Relaxed surfaces of TlTa4C16Hf16Sb8 (R3m)

Miller indices refer to the conventional cell with roughly a = 6.5 Å, c = 62.2 Å. A slab's termination, or an adsorbate's site, needn't be the most stable one. Unless it was free, the lattice is the bulk crystal's, which may come from another functional.

A (01-18) slab (80 C, 80 Hf, 40 Sb, 20 Ta and 5 Tl atoms), relaxed in r2SCAN+rVV10 with the first 45 atoms held:
225
Lattice="6.546 0 0 0 25.6147 0 0 0 36.8566" pbc="T T F"
Sb 1.617 12.252 16.653
Sb 4.929 12.252 16.653
C 1.638 16.243 17.217
C 4.908 16.243 17.217
C 1.637 22.675 17.237
C 4.909 22.675 17.237
C 1.636 0.375 17.319
C 4.91 0.375 17.319
Hf 0 1.889 17.258
Hf 3.273 1.885 17.252
Hf 0 14.734 17.277
Hf 3.273 14.725 17.276
Hf 0 17.928 17.277
Hf 3.273 17.926 17.277
C 1.637 19.558 17.298
C 4.909 19.558 17.298
Ta 0 21.117 17.267
Ta 3.273 21.115 17.267
Hf 0 24.307 17.259
Hf 3.273 24.306 17.259
Sb 1.651 4.355 17.898
Sb 4.895 4.355 17.898
Tl 0 7.228 18.818
Sb 0 10.599 18.914
Sb 3.273 10.558 18.912
Hf 1.634 0.218 19.543
Hf 4.912 0.218 19.543
C 0 14.566 19.501
C 3.273 14.571 19.503
C 0 21.002 19.525
C 3.273 21.003 19.525
Hf 1.637 22.633 19.547
Hf 4.909 22.633 19.547
Hf 1.641 13.057 19.571
Hf 4.905 13.057 19.571
Hf 1.637 16.254 19.564
Hf 4.909 16.254 19.564
C 0 17.885 19.587
C 3.273 17.884 19.586
Ta 1.637 19.444 19.556
Ta 4.909 19.444 19.556
C 0 24.318 19.606
C 3.273 24.321 19.61
Sb 0 2.72 20.204
Sb 3.273 2.697 20.166
Sb 1.415 9.868 5.738
Sb 5.131 9.868 5.738
Sb 1.636 19.116 7.311
Sb 4.91 19.116 7.311
Hf 3.273 8.153 7.454
Hf 0 8.185 7.687
C 1.65 6.749 7.915
C 4.896 6.749 7.915
C 1.635 3.538 8.125
C 4.911 3.538 8.125
Hf 0 5.108 8.136
Hf 3.273 5.108 8.136
Tl 0 11.85 8.072
Hf 0 21.508 8.13
Hf 3.273 21.508 8.13
C 1.636 22.962 8.103
C 4.91 22.962 8.103
C 1.637 0.538 8.224
C 4.909 0.538 8.224
Hf 0 24.608 8.279
Hf 3.273 24.608 8.279
Ta 0 2.057 8.398
Ta 3.273 2.056 8.397
Sb 0 17.279 9.665
Sb 3.273 17.272 9.679
Sb 3.273 9.488 9.948
Hf 1.649 6.887 10.203
Hf 4.897 6.887 10.203
Sb 0 9.466 10.312
C 0 21.263 10.34
C 3.273 21.263 10.34
C 0 5.363 10.373
C 3.273 5.357 10.373
Hf 1.637 19.745 10.386
Hf 4.909 19.745 10.386
C 0 2.037 10.451
C 3.273 2.038 10.45
Hf 1.636 3.69 10.484
Hf 4.91 3.69 10.484
Hf 1.636 22.914 10.478
Hf 4.91 22.914 10.478
C 0 24.548 10.48
C 3.273 24.548 10.48
Ta 1.636 0.457 10.558
Ta 4.91 0.457 10.558
Sb 1.635 15.61 11.96
Sb 4.911 15.61 11.96
Hf 0 5.287 12.637
Hf 3.273 5.282 12.639
C 1.637 19.572 12.619
C 4.909 19.572 12.619
C 1.636 0.397 12.728
C 4.91 0.397 12.728
Hf 0 2.066 12.73
Hf 3.273 2.064 12.729
Hf 0 18.067 12.693
Hf 3.273 18.066 12.694
Hf 0 21.243 12.711
Hf 3.273 21.244 12.71
Ta 0 24.436 12.74
Ta 3.273 24.436 12.741
C 1.637 3.747 12.77
C 4.909 3.747 12.77
C 1.636 22.88 12.751
C 4.91 22.88 12.751
Tl 3.273 10.695 13.011
Sb 1.622 7.755 13.117
Sb 4.924 7.755 13.117
Sb 0 13.916 14.315
Sb 3.273 13.948 14.348
C 0 17.911 14.92
C 3.273 17.908 14.922
Hf 1.637 0.363 14.982
Hf 4.909 0.363 14.982
Hf 1.639 3.599 14.975
Hf 4.907 3.599 14.975
Hf 1.634 16.396 14.978
Hf 4.912 16.396 14.978
Hf 1.637 19.587 14.99
Hf 4.909 19.587 14.99
C 0 21.221 15.02
C 3.273 21.221 15.02
Ta 1.636 22.768 14.988
Ta 4.91 22.768 14.988
C 0 24.342 14.979
C 3.273 24.343 14.979
C 0 2.072 15.064
C 3.273 2.066 15.061
Sb 0 6.116 15.541
Sb 3.273 6.175 15.53
Sb 1.651 8.825 21.297
Sb 4.895 8.825 21.297
Hf 0 11.346 21.845
Hf 3.273 11.345 21.846
C 1.635 12.877 21.763
C 4.911 12.877 21.763
Hf 0 14.581 21.842
Hf 3.273 14.583 21.842
C 1.636 16.219 21.845
C 4.91 16.219 21.845
Ta 0 17.792 21.837
Ta 3.273 17.793 21.838
C 1.637 19.341 21.806
C 4.909 19.341 21.806
Hf 0 20.977 21.836
Hf 3.273 20.976 21.835
Hf 0 24.173 21.844
Hf 3.273 24.174 21.847
C 1.636 22.655 21.904
C 4.91 22.655 21.904
Sb 1.631 1.033 22.471
Sb 4.915 1.033 22.471
Sb 0 7.15 23.667
Sb 3.273 7.129 23.796
C 3.273 11.187 24.049
Tl 3.273 3.824 24.06
C 0 11.193 24.05
Hf 1.637 12.877 24.094
Hf 4.909 12.877 24.094
C 0 14.546 24.097
C 3.273 14.544 24.097
Ta 1.636 16.122 24.084
Ta 4.91 16.122 24.084
C 0 17.68 24.075
C 3.273 17.68 24.075
Hf 1.636 19.318 24.119
Hf 4.91 19.318 24.119
Hf 1.639 22.496 24.131
Hf 4.907 22.496 24.131
Hf 1.631 9.65 24.183
Hf 4.915 9.65 24.183
C 0 20.993 24.211
C 3.273 20.993 24.214
Sb 0 24.938 24.801
Sb 3.273 24.958 24.845
Hf 0 11.248 26.334
Hf 3.273 11.244 26.334
Ta 0 14.485 26.265
Ta 3.273 14.483 26.265
C 1.637 16.007 26.346
C 4.909 16.007 26.346
Hf 0 17.642 26.349
Hf 3.273 17.642 26.348
C 1.638 12.901 26.375
C 4.908 12.901 26.375
Hf 0 20.807 26.449
Sb 1.571 5.43 26.547
Sb 4.975 5.43 26.547
C 1.638 9.583 26.452
C 4.908 9.583 26.452
C 1.637 19.294 26.492
C 4.909 19.294 26.492
Hf 3.273 20.812 26.455
Hf 3.273 8.049 26.605
Hf 0 8.07 26.599
Sb 1.642 23.243 27.154
Sb 4.904 23.243 27.154
Tl 0 0.557 27.897
Ta 1.637 12.877 28.426
Ta 4.909 12.877 28.426
Hf 1.636 15.942 28.545
Hf 4.91 15.942 28.545
C 0 14.392 28.599
C 3.273 14.393 28.6
Hf 1.635 9.823 28.681
Hf 4.911 9.823 28.681
C 0 11.39 28.696
C 3.273 11.389 28.702
C 0 17.586 28.726
C 3.273 17.585 28.724
Hf 1.637 19.041 28.703
Hf 4.909 19.041 28.703
C 0 8.151 28.937
C 3.273 8.168 28.874
Sb 0 4.264 29.053
Hf 1.669 6.732 29.161
Hf 4.877 6.732 29.161
Sb 0 21.419 29.544
Sb 3.273 21.406 29.564
Sb 3.273 4.6 30.28
